Relaxed structures: Fm-3m Au(111) on Fm-3m Tl2PtCl6(111)

16 cells of Au(111) on 3 of Tl2PtCl6(111), with [1-10] along [1-21]; the film is strained by +2.1% and +2.1% in the plane and −2.8% along its normal. The learned potential PET-MAD placed the film on the substrate, for up to three pairs of terminations. DFT then relaxed up to 6 Å on each side of the interface, with the rest of the substrate held and the rest of the film rigid, and the same atoms of each slab alone.

The interface (Au80Cl72Pt12Tl24), relaxed in r2SCAN+rVV10:
188
Lattice="0 11.8771 0 -10.2858 -5.9385 0 0 0 44.8" pbc="T T F"
Cl -6.854 -1.913 6.631
Cl -8.508 0.952 6.626
Cl -5.2 0.954 6.627
Cl -1.651 0.952 6.626
Cl -10.283 4.026 6.631
Cl -3.426 4.026 6.631
Cl -8.629 6.892 6.627
Cl -5.079 6.891 6.626
Cl -1.772 6.892 6.627
Tl -10.271 -1.982 6.727
Tl -6.842 3.957 6.727
Tl -3.414 9.895 6.727
Pt -6.856 -0.002 7.962
Pt -10.284 5.936 7.962
Pt -3.427 5.936 7.962
Cl -8.503 -0.951 9.322
Cl -5.216 -0.952 9.33
Cl -1.646 -0.951 9.322
Cl -6.864 1.898 9.325
Cl -0.006 1.898 9.325
Cl -8.645 4.986 9.33
Cl -5.074 4.987 9.322
Cl -1.787 4.986 9.33
Cl -3.435 7.836 9.325
Tl -6.858 -3.96 9.382
Tl -3.429 1.979 9.382
Tl 0 7.917 9.382
Tl -6.857 0 12.205
Tl 0 0 12.205
Tl -3.429 5.939 12.205
Cl -8.503 -3.009 12.261
Cl -5.212 -3.009 12.261
Cl -3.429 0.079 12.261
Cl -8.64 2.93 12.261
Cl -5.074 2.93 12.261
Cl -1.783 2.93 12.261
Cl -6.857 6.018 12.261
Cl 0 6.018 12.261
Cl -1.646 8.868 12.261
Pt -6.857 -3.959 13.604
Pt -3.429 1.979 13.604
Pt 0 7.918 13.604
Cl -8.503 -4.909 14.948
Cl -6.857 -2.059 14.948
Cl -8.64 1.029 14.948
Cl -5.074 1.029 14.948
Cl -1.783 1.029 14.948
Cl -3.429 3.88 14.948
Cl -5.212 6.968 14.948
Cl -1.646 6.968 14.948
Cl 0 9.818 14.948
Tl -3.429 -1.979 15.004
Tl -6.857 3.959 15.004
Tl 0 3.959 15.004
Tl -6.857 -3.959 17.804
Tl -3.429 1.979 17.804
Tl 0 7.918 17.804
Cl -8.64 -1.029 17.86
Cl -5.074 -1.029 17.86
Cl -1.783 -1.029 17.86
Cl -6.857 2.059 17.86
Cl 0 2.059 17.86
Cl -8.503 4.909 17.86
Cl -5.212 4.909 17.86
Cl -1.646 4.909 17.86
Cl -3.429 7.997 17.86
Pt -3.429 -1.979 19.203
Pt -6.857 3.959 19.203
Pt 0 3.959 19.203
Cl -8.64 -2.93 20.547
Cl -5.074 -2.93 20.547
Cl -3.429 -0.079 20.547
Cl -8.503 3.009 20.547
Cl -5.212 3.009 20.547
Cl -1.646 3.009 20.547
Cl -6.857 5.859 20.547
Cl 0 5.859 20.547
Cl -1.783 8.947 20.547
Tl -6.857 0 20.603
Tl 0 0 20.603
Tl -3.429 5.939 20.603
Tl -3.426 -1.965 23.328
Tl -0.004 3.949 23.341
Tl -6.88 3.967 23.34
Cl -8.638 -4.968 23.437
Cl -6.849 -1.91 23.485
Cl -8.538 0.942 23.487
Cl -5.221 0.989 23.487
Cl -1.677 0.965 23.479
Cl -3.469 4.033 23.482
Cl -5.09 6.919 23.507
Cl -1.781 6.896 23.484
Cl -0.03 9.959 23.458
Pt -6.878 0.011 24.845
Pt -0.002 0.01 24.814
Pt -3.443 5.941 24.851
Tl -6.904 -3.957 26.002
Tl -3.411 1.962 25.973
Tl -0.024 7.965 25.988
Cl -8.599 4.974 26.136
Cl -10.277 -3.996 26.181
Cl -8.532 -0.977 26.22
Cl -5.217 -0.906 26.224
Cl -1.645 -0.931 26.232
Cl -6.919 1.923 26.228
Cl -5.113 5.002 26.234
Cl -1.799 4.957 26.201
Cl -3.416 7.845 26.25
Au -8.242 -4.492 28.915
Au -5.73 -3.031 28.921
Au -8.267 -1.531 28.892
Au -3.108 -1.543 28.911
Au -5.644 -0.06 28.926
Au -8.287 1.481 28.919
Au -3.13 1.467 28.912
Au -5.69 2.915 28.917
Au -0.532 2.924 28.896
Au -8.262 4.428 28.878
Au -3.094 4.388 28.936
Au -5.708 5.878 28.899
Au -0.525 5.904 28.914
Au -3.122 7.394 28.909
Au -0.535 8.84 28.912
Au -0.566 -0.046 28.951
Au -9.967 -4.494 31.216
Au -7.41 -2.98 31.225
Au -9.969 -1.521 31.213
Au -4.825 -1.541 31.225
Au -7.389 -0.026 31.191
Au -2.274 -0.03 31.225
Au -9.964 1.441 31.231
Au -4.839 1.45 31.225
Au -2.236 2.932 31.225
Au -7.4 2.957 31.213
Au -9.963 4.418 31.216
Au -4.818 4.421 31.216
Au -7.4 5.903 31.216
Au -2.264 5.922 31.206
Au -4.83 7.371 31.209
Au -2.251 8.879 31.221
Au -9.119 -3.013 33.501
Au -6.548 -1.529 33.501
Au -9.119 -0.044 33.501
Au -3.976 -0.044 33.501
Au -6.548 1.441 33.501
Au -1.405 1.44 33.501
Au -9.119 2.925 33.501
Au -3.976 2.925 33.501
Au -6.548 4.41 33.501
Au -1.405 4.41 33.501
Au -9.119 5.894 33.501
Au -3.976 5.894 33.501
Au -6.548 7.379 33.501
Au -1.405 7.379 33.501
Au -3.976 8.864 33.501
Au -1.405 10.348 33.501
Au -8.262 -4.5 35.798
Au -5.69 -3.015 35.798
Au -8.262 -1.531 35.798
Au -3.119 -1.531 35.798
Au -5.69 -0.046 35.798
Au -0.548 -0.046 35.798
Au -8.262 1.439 35.798
Au -3.119 1.439 35.798
Au -5.69 2.923 35.798
Au -0.548 2.923 35.798
Au -8.262 4.408 35.798
Au -3.119 4.408 35.798
Au -5.69 5.893 35.798
Au -0.548 5.893 35.798
Au -3.119 7.377 35.798
Au -0.548 8.862 35.798
Au -9.975 -4.496 38.147
Au -7.403 -3.011 38.147
Au -9.975 -1.526 38.147
Au -4.832 -1.527 38.147
Au -7.403 -0.042 38.147
Au -2.261 -0.042 38.147
Au -9.975 1.443 38.147
Au -4.832 1.443 38.147
Au -7.403 2.927 38.147
Au -2.261 2.927 38.147
Au -9.975 4.412 38.147
Au -4.832 4.412 38.147
Au -7.403 5.897 38.147
Au -2.261 5.897 38.147
Au -4.832 7.381 38.147
Au -2.261 8.866 38.147

The strained slab of Fm-3m Au(111) alone (Au80), relaxed in r2SCAN+rVV10:
80
Lattice="0 11.8771 0 -10.2858 -5.9385 0 0 0 22.4" pbc="T T F"
Au -8.271 -4.491 6.593
Au -5.699 -3.007 6.593
Au -8.271 -1.522 6.593
Au -3.128 -1.522 6.593
Au -5.699 -0.038 6.593
Au -0.556 -0.038 6.593
Au -8.271 1.447 6.593
Au -3.128 1.447 6.593
Au -5.699 2.932 6.593
Au -0.556 2.932 6.593
Au -8.271 4.416 6.593
Au -3.128 4.416 6.593
Au -5.699 5.901 6.593
Au -0.556 5.901 6.593
Au -3.128 7.386 6.593
Au -0.556 8.87 6.593
Au -9.979 -4.479 8.911
Au -7.408 -2.994 8.911
Au -9.979 -1.509 8.911
Au -4.836 -1.509 8.911
Au -7.408 -0.025 8.911
Au -2.265 -0.025 8.911
Au -9.979 1.46 8.911
Au -4.836 1.46 8.911
Au -7.408 2.945 8.911
Au -2.265 2.945 8.911
Au -9.979 4.429 8.911
Au -4.836 4.429 8.911
Au -7.408 5.914 8.911
Au -2.265 5.914 8.911
Au -4.836 7.398 8.911
Au -2.265 8.883 8.911
Au -9.126 -2.998 11.198
Au -6.554 -1.513 11.198
Au -9.126 -0.029 11.198
Au -3.983 -0.029 11.198
Au -6.554 1.456 11.198
Au -1.411 1.456 11.198
Au -9.126 2.941 11.198
Au -3.983 2.941 11.198
Au -6.554 4.425 11.198
Au -1.411 4.425 11.198
Au -9.126 5.91 11.198
Au -3.983 5.91 11.198
Au -6.554 7.395 11.198
Au -1.411 7.395 11.198
Au -3.983 8.879 11.198
Au -1.411 10.364 11.198
Au -8.269 -4.484 13.495
Au -5.697 -3 13.495
Au -8.269 -1.515 13.495
Au -3.126 -1.515 13.495
Au -5.697 -0.03 13.495
Au -0.554 -0.03 13.495
Au -8.269 1.454 13.495
Au -3.126 1.454 13.495
Au -5.697 2.939 13.495
Au -0.554 2.939 13.495
Au -8.269 4.424 13.495
Au -3.126 4.424 13.495
Au -5.697 5.908 13.495
Au -0.554 5.908 13.495
Au -3.126 7.393 13.495
Au -0.554 8.877 13.495
Au -9.982 -4.48 15.844
Au -7.41 -2.996 15.844
Au -9.982 -1.511 15.844
Au -4.839 -1.511 15.844
Au -7.41 -0.026 15.844
Au -2.267 -0.026 15.844
Au -9.982 1.458 15.844
Au -4.839 1.458 15.844
Au -7.41 2.943 15.844
Au -2.267 2.943 15.844
Au -9.982 4.428 15.844
Au -4.839 4.428 15.844
Au -7.41 5.912 15.844
Au -2.267 5.912 15.844
Au -4.839 7.397 15.844
Au -2.267 8.882 15.844
